Relaxed structures from a DFT study of Sn on Ge's site next to interstitial H in Ge (Fd-3m)

They can include metastable forms and reference structures, such as a clean host or a free molecule. Learned potentials proposed many of the starting structures, and made any amorphous part.

A periodic cell (Ge215HSn, net moment 1 μB), relaxed in HSE06:
217
Lattice="-16.9712 0.0001 0 -0.0001 16.9732 0 0 0 -16.9735" pbc="T T T"
Ge -16.247 0.688 -16.303
Ge -10.577 0.685 -16.277
Ge -4.955 0.7 -16.27
Ge -13.395 3.453 -16.306
Ge -7.775 3.535 -16.269
Ge -2.14 3.553 -16.303
Ge -16.347 6.405 -16.307
Ge -10.613 6.357 -16.258
Ge -4.949 6.368 -16.269
Ge -13.443 9.188 -16.258
Ge -7.782 9.192 -16.266
Ge -2.143 9.224 -16.277
Ge -16.265 12.026 -16.269
Ge -10.609 12.019 -16.266
Ge -4.959 12.026 -16.269
Ge -7.775 14.843 -16.269
Ge -2.129 14.846 -16.27
Ge -13.433 14.853 -16.269
Ge -0.76 2.069 -14.951
Ge -11.979 2.093 -14.866
Ge -6.362 2.121 -14.855
Ge -9.187 4.949 -14.851
Ge -3.538 4.952 -14.853
Ge -6.364 7.781 -14.853
Ge -0.736 7.822 -14.866
Ge -14.851 10.614 -14.851
Ge -9.194 10.607 -14.851
Ge -3.549 10.623 -14.851
Ge -12.019 13.438 -14.853
Ge -6.376 13.426 -14.853
Ge -0.708 13.439 -14.855
Ge -3.565 16.237 -14.856
Ge -14.848 16.263 -14.853
Ge -9.178 16.253 -14.851
Sn -14.943 4.858 -14.759
Ge -12.019 7.781 -14.845
Ge -13.398 0.688 -13.454
Ge -2.145 0.684 -13.475
Ge -2.14 6.402 -13.454
Ge -7.774 0.707 -13.438
Ge -10.602 3.537 -13.438
Ge -4.951 3.536 -13.437
Ge -13.395 6.405 -13.355
Ge -7.775 6.368 -13.437
Ge -16.263 9.199 -13.438
Ge -10.604 9.197 -13.433
Ge -4.958 9.203 -13.437
Ge -13.433 12.026 -13.437
Ge -7.783 12.018 -13.436
Ge -2.122 12.027 -13.438
Ge -10.598 14.843 -13.437
Ge -4.968 14.834 -13.438
Ge -16.264 14.851 -13.437
Ge -16.616 3.184 -13.085
H -0.583 2.246 -12.148
Ge -14.751 2.069 -11.97
Ge -9.189 2.122 -12.023
Ge -3.514 2.135 -12.036
Ge -11.979 4.964 -11.994
Ge -6.362 4.954 -12.022
Ge -0.76 5.05 -11.97
Ge -14.836 7.822 -11.994
Ge -9.184 7.786 -12.021
Ge -3.549 7.792 -12.018
Ge -12.014 10.618 -12.021
Ge -6.364 10.617 -12.02
Ge -0.707 10.612 -12.023
Ge -14.847 13.439 -12.022
Ge -9.184 13.437 -12.02
Ge -3.531 13.444 -12.023
Ge -12.008 16.253 -12.018
Ge -6.357 16.27 -12.023
Ge -0.694 16.287 -12.036
Ge -16.226 0.684 -10.585
Ge -10.602 0.707 -10.608
Ge -4.935 0.717 -10.619
Ge -7.774 3.537 -10.608
Ge -13.398 3.553 -10.589
Ge -2.145 3.574 -10.585
Ge -16.247 6.402 -10.589
Ge -10.577 6.375 -10.586
Ge -4.955 6.369 -10.601
Ge -13.425 9.224 -10.586
Ge -7.775 9.202 -10.605
Ge -2.122 9.199 -10.608
Ge -16.263 12.027 -10.608
Ge -10.599 12.026 -10.605
Ge -4.945 12.029 -10.608
Ge -13.432 14.846 -10.601
Ge -7.772 14.857 -10.608
Ge -2.111 14.866 -10.619
Ge -12.008 2.116 -9.181
Ge -6.357 2.122 -9.198
Ge -0.694 2.135 -9.216
Ge -9.178 4.949 -9.181
Ge -14.848 4.952 -9.191
Ge -3.565 4.955 -9.165
Ge -12.016 7.785 -9.191
Ge -6.368 7.785 -9.191
Ge -0.712 7.792 -9.181
Ge -14.851 10.623 -9.181
Ge -9.191 10.61 -9.191
Ge -3.537 10.612 -9.193
Ge -12.016 13.434 -9.191
Ge -6.36 13.441 -9.195
Ge -0.707 13.444 -9.198
Ge -14.845 16.237 -9.165
Ge -9.189 16.265 -9.193
Ge -3.528 16.273 -9.201
Ge -13.432 0.7 -7.774
Ge -7.772 0.707 -7.785
Ge -2.111 0.717 -7.794
Ge -16.264 3.536 -7.779
Ge -10.598 3.535 -7.771
Ge -4.968 3.537 -7.762
Ge -13.433 6.368 -7.781
Ge -7.775 6.368 -7.771
Ge -2.129 6.369 -7.774
Ge -16.265 9.203 -7.771
Ge -10.605 9.196 -7.774
Ge -4.951 9.196 -7.779
Ge -13.432 12.026 -7.771
Ge -7.776 12.026 -7.78
Ge -2.122 12.029 -7.785
Ge -16.263 14.834 -7.762
Ge -10.604 14.851 -7.779
Ge -4.944 14.857 -7.785
Ge -14.846 2.121 -6.367
Ge -9.184 2.119 -6.365
Ge -3.531 2.122 -6.372
Ge -12.019 4.952 -6.366
Ge -6.375 4.952 -6.354
Ge -0.708 4.954 -6.367
Ge -14.848 7.781 -6.366
Ge -9.194 7.781 -6.36
Ge -3.539 7.785 -6.362
Ge -12.02 10.607 -6.36
Ge -6.365 10.61 -6.365
Ge -0.71 10.617 -6.365
Ge -14.848 13.426 -6.354
Ge -9.191 13.437 -6.365
Ge -3.535 13.441 -6.369
Ge -12.016 16.263 -6.362
Ge -6.361 16.267 -6.369
Ge -0.707 16.27 -6.372
Ge -16.263 0.707 -4.955
Ge -10.599 0.704 -4.954
Ge -4.945 0.707 -4.957
Ge -13.433 3.536 -4.954
Ge -2.122 3.537 -4.955
Ge -16.265 6.368 -4.954
Ge -4.959 6.368 -4.954
Ge -2.125 9.202 -4.954
Ge -4.95 12.026 -4.953
Ge -13.432 14.843 -4.954
Ge -7.776 14.852 -4.953
Ge -2.122 14.857 -4.957
Ge -7.783 3.535 -4.946
Ge -10.609 6.365 -4.947
Ge -13.436 9.192 -4.947
Ge -7.78 9.195 -4.949
Ge -16.265 12.018 -4.946
Ge -10.605 12.022 -4.949
Ge -3.549 4.949 -3.551
Ge -14.851 16.253 -3.551
Ge -12.014 2.119 -3.545
Ge -6.364 2.119 -3.545
Ge -0.707 2.122 -3.54
Ge -14.851 4.949 -3.542
Ge -9.194 4.95 -3.535
Ge -12.025 7.776 -3.53
Ge -6.369 7.78 -3.535
Ge -0.71 7.786 -3.545
Ge -14.851 10.607 -3.535
Ge -9.195 10.606 -3.534
Ge -3.539 10.61 -3.538
Ge -12.02 13.433 -3.535
Ge -6.365 13.437 -3.538
Ge -0.71 13.437 -3.545
Ge -9.191 16.263 -3.538
Ge -3.537 16.265 -3.539
Ge -13.425 0.685 -2.152
Ge -2.143 6.375 -2.152
Ge -7.775 0.704 -2.13
Ge -2.122 0.707 -2.127
Ge -16.263 3.537 -2.126
Ge -10.604 3.532 -2.125
Ge -4.958 3.535 -2.131
Ge -13.443 6.357 -2.116
Ge -7.782 6.365 -2.12
Ge -16.268 9.197 -2.125
Ge -10.61 9.191 -2.119
Ge -4.955 9.196 -2.124
Ge -13.436 12.019 -2.12
Ge -7.78 12.022 -2.123
Ge -2.125 12.026 -2.13
Ge -16.265 14.843 -2.131
Ge -10.605 14.846 -2.124
Ge -4.951 14.851 -2.124
Ge -14.836 2.093 -0.75
Ge -9.183 2.119 -0.714
Ge -3.549 2.116 -0.72
Ge -12.019 4.944 -0.709
Ge -6.364 4.952 -0.709
Ge -0.736 4.964 -0.75
Ge -14.857 7.781 -0.709
Ge -9.199 7.775 -0.703
Ge -3.539 7.785 -0.713
Ge -12.025 10.602 -0.703
Ge -6.369 10.607 -0.708
Ge -0.71 10.617 -0.714
Ge -14.849 13.438 -0.709
Ge -9.194 13.433 -0.708
Ge -3.539 13.434 -0.712
Ge -12.016 16.263 -0.713
Ge -6.368 16.263 -0.712
Ge -0.713 16.253 -0.72

A periodic cell (Ge215HSn, charge +1), relaxed in HSE06:
217
Lattice="-16.9712 0.0001 0 -0.0001 16.9732 0 0 0 -16.9735" pbc="T T T"
Ge -16.264 0.706 -16.267
Ge -10.603 0.702 -16.274
Ge -4.94 0.701 -16.274
Ge -13.439 3.539 -16.271
Ge -7.778 3.537 -16.268
Ge -2.121 3.537 -16.267
Ge -16.266 6.369 -16.265
Ge -10.608 6.368 -16.268
Ge -4.948 6.366 -16.268
Ge -13.438 9.196 -16.265
Ge -7.774 9.191 -16.27
Ge -2.121 9.194 -16.267
Ge -16.264 12.022 -16.266
Ge -10.601 12.009 -16.28
Ge -4.946 12.02 -16.269
Ge -13.437 14.85 -16.269
Ge -7.769 14.843 -16.275
Ge -2.118 14.849 -16.267
Ge -12.021 2.119 -14.868
Ge -6.344 2.126 -14.872
Ge -0.714 2.119 -14.86
Ge -14.851 4.952 -14.855
Ge -9.19 4.957 -14.855
Ge -3.528 4.954 -14.86
Ge -12.022 7.783 -14.855
Ge -6.36 7.78 -14.856
Ge -0.707 7.781 -14.851
Ge -14.852 10.608 -14.852
Ge -9.188 10.608 -14.862
Ge -3.533 10.607 -14.853
Ge -12.028 13.407 -14.882
Ge -6.359 13.433 -14.855
Ge -0.706 13.435 -14.853
Ge -14.852 16.262 -14.853
Ge -9.185 16.259 -14.869
Ge -3.532 16.263 -14.855
Ge -13.434 0.714 -13.451
Ge -7.744 0.693 -13.471
Ge -16.278 3.538 -13.455
Ge -10.62 3.542 -13.454
Ge -4.932 3.536 -13.452
Ge -10.607 9.206 -13.452
Ge -10.588 14.797 -13.492
Ge -2.121 0.705 -13.441
Ge -13.439 6.369 -13.442
Ge -7.775 6.369 -13.441
Ge -2.12 6.367 -13.441
Ge -16.265 9.195 -13.439
Ge -4.946 9.191 -13.441
Ge -13.437 12.019 -13.439
Ge -7.769 12.013 -13.445
Ge -2.118 12.021 -13.44
Ge -4.942 14.845 -13.444
Ge -16.265 14.851 -13.438
Ge -9.131 2.163 -12.085
Ge -12.041 16.181 -12.108
Ge -14.883 2.109 -12.046
Ge -3.531 2.122 -12.027
Ge -12.014 4.964 -12.025
Ge -6.335 4.959 -12.048
Ge -0.71 4.951 -12.025
Ge -14.851 7.783 -12.023
Ge -9.188 7.804 -12.046
Ge -3.53 7.782 -12.026
Ge -12.022 10.606 -12.027
Ge -6.357 10.604 -12.026
Ge -0.705 10.609 -12.025
Ge -14.852 13.435 -12.026
Ge -9.185 13.42 -12.03
Ge -3.532 13.433 -12.025
Ge -6.35 16.261 -12.027
Ge -0.713 16.261 -12.027
Ge -10.363 0.456 -10.859
Ge -13.542 3.61 -10.667
Ge -16.282 0.707 -10.609
Ge -4.94 0.704 -10.611
Ge -7.727 3.545 -10.628
Ge -2.123 3.539 -10.61
Ge -16.292 6.392 -10.613
Ge -10.606 6.406 -10.635
Ge -4.942 6.371 -10.61
Ge -13.437 9.196 -10.609
Ge -7.773 9.197 -10.61
Ge -2.125 9.202 -10.612
Ge -16.264 12.022 -10.609
Ge -10.603 12.014 -10.613
Ge -4.94 12.014 -10.614
Ge -13.434 14.838 -10.601
Ge -7.744 14.817 -10.622
Ge -2.122 14.847 -10.61
H -11.514 1.295 -10.02
Ge -9.105 5.043 -9.289
Ge -6.344 2.122 -9.193
Ge -0.717 2.124 -9.191
Ge -14.899 4.995 -9.176
Ge -3.533 4.955 -9.195
Ge -12.022 7.789 -9.189
Ge -6.341 7.801 -9.196
Ge -0.723 7.796 -9.189
Ge -14.853 10.609 -9.194
Ge -9.189 10.607 -9.194
Ge -3.529 10.613 -9.194
Ge -12.021 13.421 -9.196
Ge -6.344 13.417 -9.189
Ge -0.714 13.429 -9.196
Ge -14.883 16.243 -9.206
Ge -9.131 16.204 -9.152
Ge -3.531 16.261 -9.193
Ge -12.354 2.297 -9.018
Ge -7.727 0.688 -7.77
Ge -2.123 0.705 -7.776
Ge -16.286 3.543 -7.772
Ge -4.939 3.54 -7.775
Ge -13.465 6.404 -7.772
Ge -7.746 6.395 -7.781
Ge -2.127 6.372 -7.776
Ge -16.278 9.209 -7.778
Ge -10.606 9.199 -7.777
Ge -4.938 9.208 -7.777
Ge -13.439 12.017 -7.776
Ge -7.778 12.021 -7.778
Ge -2.121 12.021 -7.778
Ge -16.278 14.834 -7.777
Ge -10.62 14.834 -7.774
Ge -4.933 14.836 -7.779
Ge -13.542 0.648 -7.705
Sn -10.547 3.592 -7.723
Ge -3.533 2.12 -6.36
Ge -6.36 4.949 -6.366
Ge -0.719 4.96 -6.355
Ge -14.873 7.806 -6.357
Ge -9.194 7.781 -6.366
Ge -3.539 7.784 -6.361
Ge -12.022 10.609 -6.361
Ge -6.364 10.609 -6.362
Ge -0.714 10.615 -6.36
Ge -14.851 13.434 -6.363
Ge -9.19 13.434 -6.358
Ge -3.528 13.429 -6.361
Ge -6.336 16.24 -6.356
Ge -12.014 16.263 -6.351
Ge -0.71 16.263 -6.364
Ge -9.105 2.026 -6.272
Ge -14.899 2.139 -6.32
Ge -12.108 5.048 -6.267
Ge -7.778 9.193 -4.951
Ge -16.292 0.702 -4.923
Ge -10.606 0.681 -4.909
Ge -4.942 0.705 -4.944
Ge -13.465 3.543 -4.912
Ge -7.746 3.535 -4.92
Ge -2.127 3.539 -4.943
Ge -16.27 6.37 -4.945
Ge -10.608 6.404 -4.911
Ge -4.952 6.367 -4.948
Ge -13.439 9.201 -4.944
Ge -2.123 9.195 -4.947
Ge -16.266 12.023 -4.947
Ge -10.608 12.021 -4.947
Ge -4.948 12.02 -4.949
Ge -13.439 14.847 -4.946
Ge -7.775 14.847 -4.946
Ge -2.121 14.848 -4.948
Ge -12.022 2.126 -3.526
Ge -6.341 2.119 -3.514
Ge -0.723 2.126 -3.519
Ge -9.194 4.949 -3.534
Ge -14.873 4.958 -3.51
Ge -3.539 4.954 -3.531
Ge -12.026 7.805 -3.51
Ge -6.365 7.78 -3.535
Ge -0.711 7.783 -3.532
Ge -14.853 10.612 -3.532
Ge -9.191 10.607 -3.535
Ge -3.536 10.608 -3.534
Ge -12.022 13.434 -3.532
Ge -6.36 13.433 -3.535
Ge -0.707 13.437 -3.534
Ge -9.188 16.243 -3.511
Ge -14.851 16.265 -3.532
Ge -3.531 16.262 -3.533
Ge -13.437 0.706 -2.119
Ge -7.773 0.705 -2.118
Ge -2.125 0.703 -2.113
Ge -16.278 3.537 -2.106
Ge -10.606 3.538 -2.116
Ge -4.938 3.538 -2.107
Ge -13.439 6.371 -2.114
Ge -7.778 6.364 -2.122
Ge -2.123 6.368 -2.12
Ge -16.266 9.196 -2.119
Ge -10.604 9.206 -2.109
Ge -4.949 9.193 -2.122
Ge -13.438 12.023 -2.119
Ge -7.774 12.019 -2.124
Ge -2.121 12.021 -2.121
Ge -16.265 14.849 -2.12
Ge -10.607 14.836 -2.109
Ge -4.946 14.848 -2.124
Ge -14.853 2.121 -0.706
Ge -9.189 2.121 -0.708
Ge -3.529 2.121 -0.702
Ge -12.022 4.954 -0.706
Ge -6.364 4.953 -0.706
Ge -0.714 4.955 -0.7
Ge -14.853 7.783 -0.703
Ge -9.191 7.78 -0.708
Ge -3.536 7.781 -0.707
Ge -12.025 10.608 -0.707
Ge -6.361 10.606 -0.709
Ge -0.708 10.609 -0.706
Ge -14.852 13.437 -0.707
Ge -9.188 13.426 -0.707
Ge -3.533 13.435 -0.708
Ge -12.022 16.262 -0.709
Ge -6.357 16.262 -0.711
Ge -0.705 16.264 -0.706

A periodic cell (Ge215HSn, charge -1), relaxed in HSE06:
217
Lattice="-16.9712 0.0001 0 -0.0001 16.9732 0 0 0 -16.9735" pbc="T T T"
Ge -16.249 0.705 -16.294
Ge -10.588 0.695 -16.269
Ge -4.95 0.701 -16.266
Ge -13.41 3.522 -16.292
Ge -7.778 3.536 -16.267
Ge -2.123 3.551 -16.294
Ge -16.279 6.391 -16.292
Ge -10.612 6.364 -16.265
Ge -4.945 6.363 -16.264
Ge -13.437 9.189 -16.265
Ge -7.779 9.193 -16.267
Ge -2.134 9.212 -16.269
Ge -16.264 12.023 -16.267
Ge -10.607 12.022 -16.267
Ge -4.955 12.026 -16.267
Ge -7.775 14.847 -16.267
Ge -13.437 14.857 -16.264
Ge -2.127 14.852 -16.266
Ge -12.001 2.116 -14.879
Ge -6.363 2.121 -14.854
Ge -0.769 2.06 -14.919
Ge -9.193 4.951 -14.852
Ge -6.363 7.779 -14.853
Ge -0.713 7.8 -14.879
Ge -14.85 10.608 -14.852
Ge -9.188 10.613 -14.851
Ge -3.545 10.617 -14.852
Ge -12.022 13.438 -14.853
Ge -6.374 13.428 -14.853
Ge -0.708 13.438 -14.854
Ge -9.184 16.257 -14.852
Ge -3.531 4.947 -14.848
Ge -12.011 7.789 -14.843
Ge -3.562 16.24 -14.846
Ge -14.853 16.27 -14.848
Sn -15.027 4.773 -14.674
Ge -13.408 0.705 -13.452
Ge -2.123 6.393 -13.452
Ge -7.777 0.707 -13.437
Ge -2.15 0.678 -13.447
Ge -10.613 3.538 -13.439
Ge -4.951 3.532 -13.434
Ge -13.41 6.391 -13.423
Ge -7.778 6.366 -13.437
Ge -16.262 9.188 -13.439
Ge -10.598 9.203 -13.44
Ge -4.956 9.199 -13.436
Ge -13.435 12.023 -13.437
Ge -7.78 12.021 -13.437
Ge -2.122 12.024 -13.437
Ge -10.602 14.846 -13.436
Ge -4.968 14.833 -13.439
Ge -16.268 14.85 -13.434
Ge -16.656 3.144 -13.045
H -0.649 2.18 -12.081
Ge -14.782 2.06 -11.961
Ge -9.194 2.125 -12.026
Ge -3.534 2.121 -12.022
Ge -12.001 4.978 -12.017
Ge -6.363 4.953 -12.022
Ge -0.769 5.018 -11.961
Ge -14.822 7.8 -12.017
Ge -9.189 7.785 -12.022
Ge -3.541 7.785 -12.025
Ge -12.016 10.612 -12.022
Ge -6.367 10.612 -12.021
Ge -0.704 10.607 -12.026
Ge -14.847 13.438 -12.022
Ge -9.189 13.435 -12.021
Ge -3.538 13.436 -12.021
Ge -12.016 16.26 -12.025
Ge -6.365 16.263 -12.021
Ge -0.708 16.268 -12.022
Ge -16.254 0.678 -10.58
Ge -10.606 0.708 -10.61
Ge -4.952 0.71 -10.611
Ge -7.777 3.536 -10.608
Ge -2.15 3.546 -10.579
Ge -13.408 3.551 -10.606
Ge -16.249 6.393 -10.606
Ge -10.588 6.368 -10.596
Ge -4.95 6.365 -10.603
Ge -13.432 9.212 -10.596
Ge -7.778 9.197 -10.607
Ge -2.12 9.194 -10.61
Ge -16.264 12.024 -10.608
Ge -10.604 12.023 -10.607
Ge -4.95 12.022 -10.607
Ge -2.119 14.849 -10.611
Ge -13.435 14.852 -10.603
Ge -7.779 14.852 -10.607
Ge -12.016 2.124 -9.188
Ge -6.365 2.12 -9.191
Ge -0.708 2.121 -9.196
Ge -14.853 4.947 -9.198
Ge -3.562 4.945 -9.168
Ge -9.184 4.95 -9.185
Ge -12.019 7.781 -9.194
Ge -6.365 7.781 -9.195
Ge -0.705 7.785 -9.188
Ge -14.85 10.617 -9.185
Ge -9.193 10.608 -9.193
Ge -3.536 10.607 -9.194
Ge -12.019 13.436 -9.195
Ge -6.363 13.438 -9.193
Ge -0.709 13.436 -9.191
Ge -14.856 16.24 -9.168
Ge -9.194 16.266 -9.194
Ge -3.532 16.269 -9.197
Ge -13.435 0.702 -7.78
Ge -7.779 0.706 -7.78
Ge -2.118 0.71 -7.777
Ge -16.268 3.533 -7.778
Ge -10.602 3.535 -7.774
Ge -4.968 3.537 -7.761
Ge -13.437 6.363 -7.785
Ge -7.775 6.366 -7.775
Ge -2.127 6.365 -7.78
Ge -16.266 9.199 -7.774
Ge -10.607 9.194 -7.778
Ge -4.95 9.193 -7.779
Ge -13.434 12.026 -7.775
Ge -7.778 12.023 -7.779
Ge -2.122 12.022 -7.78
Ge -16.263 14.833 -7.761
Ge -10.608 14.852 -7.779
Ge -4.947 14.855 -7.783
Ge -14.847 2.121 -6.366
Ge -9.189 2.12 -6.363
Ge -3.538 2.12 -6.364
Ge -12.022 4.952 -6.366
Ge -6.374 4.951 -6.355
Ge -0.708 4.953 -6.366
Ge -14.849 7.779 -6.366
Ge -9.193 7.78 -6.364
Ge -3.535 7.781 -6.364
Ge -12.021 10.608 -6.364
Ge -6.364 10.608 -6.365
Ge -0.709 10.612 -6.363
Ge -14.849 13.428 -6.355
Ge -9.193 13.437 -6.365
Ge -3.536 13.438 -6.366
Ge -12.019 16.267 -6.364
Ge -6.363 16.265 -6.366
Ge -0.709 16.263 -6.364
Ge -16.264 0.707 -4.952
Ge -10.604 0.706 -4.951
Ge -13.434 3.536 -4.951
Ge -2.122 3.536 -4.952
Ge -16.264 6.366 -4.951
Ge -4.955 6.366 -4.954
Ge -2.123 9.197 -4.951
Ge -4.95 12.023 -4.951
Ge -13.434 14.847 -4.954
Ge -7.778 14.851 -4.951
Ge -4.95 0.706 -4.95
Ge -7.78 3.536 -4.949
Ge -10.607 6.365 -4.95
Ge -13.435 9.194 -4.95
Ge -7.779 9.194 -4.95
Ge -16.265 12.021 -4.949
Ge -10.607 12.022 -4.95
Ge -2.122 14.852 -4.95
Ge -12.016 2.121 -3.54
Ge -6.367 2.12 -3.539
Ge -0.704 2.125 -3.535
Ge -9.188 4.95 -3.541
Ge -14.85 4.951 -3.535
Ge -3.545 4.95 -3.545
Ge -12.024 7.777 -3.534
Ge -6.365 7.78 -3.536
Ge -0.708 7.785 -3.54
Ge -14.851 10.613 -3.541
Ge -9.194 10.607 -3.535
Ge -3.537 10.608 -3.536
Ge -12.021 13.436 -3.536
Ge -6.364 13.437 -3.536
Ge -0.709 13.435 -3.539
Ge -14.85 16.257 -3.545
Ge -9.193 16.265 -3.536
Ge -3.536 16.266 -3.535
Ge -13.432 0.695 -2.14
Ge -7.778 0.706 -2.125
Ge -2.12 0.708 -2.122
Ge -16.262 3.538 -2.116
Ge -10.598 3.539 -2.131
Ge -4.956 3.535 -2.127
Ge -13.437 6.364 -2.116
Ge -7.779 6.365 -2.121
Ge -2.134 6.368 -2.14
Ge -16.261 9.203 -2.131
Ge -10.609 9.192 -2.12
Ge -4.952 9.194 -2.121
Ge -13.435 12.022 -2.121
Ge -7.779 12.022 -2.122
Ge -2.123 12.023 -2.125
Ge -16.266 14.846 -2.127
Ge -10.607 14.85 -2.121
Ge -4.95 14.851 -2.121
Ge -14.822 2.116 -0.727
Ge -9.189 2.121 -0.713
Ge -3.541 2.123 -0.713
Ge -12.011 4.942 -0.717
Ge -6.363 4.952 -0.707
Ge -0.713 4.978 -0.727
Ge -14.859 7.789 -0.717
Ge -9.195 7.777 -0.704
Ge -3.535 7.781 -0.709
Ge -12.024 10.606 -0.704
Ge -6.365 10.608 -0.708
Ge -0.708 10.612 -0.713
Ge -14.849 13.438 -0.707
Ge -9.193 13.436 -0.708
Ge -3.535 13.436 -0.709
Ge -12.019 16.267 -0.709
Ge -6.366 16.267 -0.709
Ge -0.705 16.26 -0.713
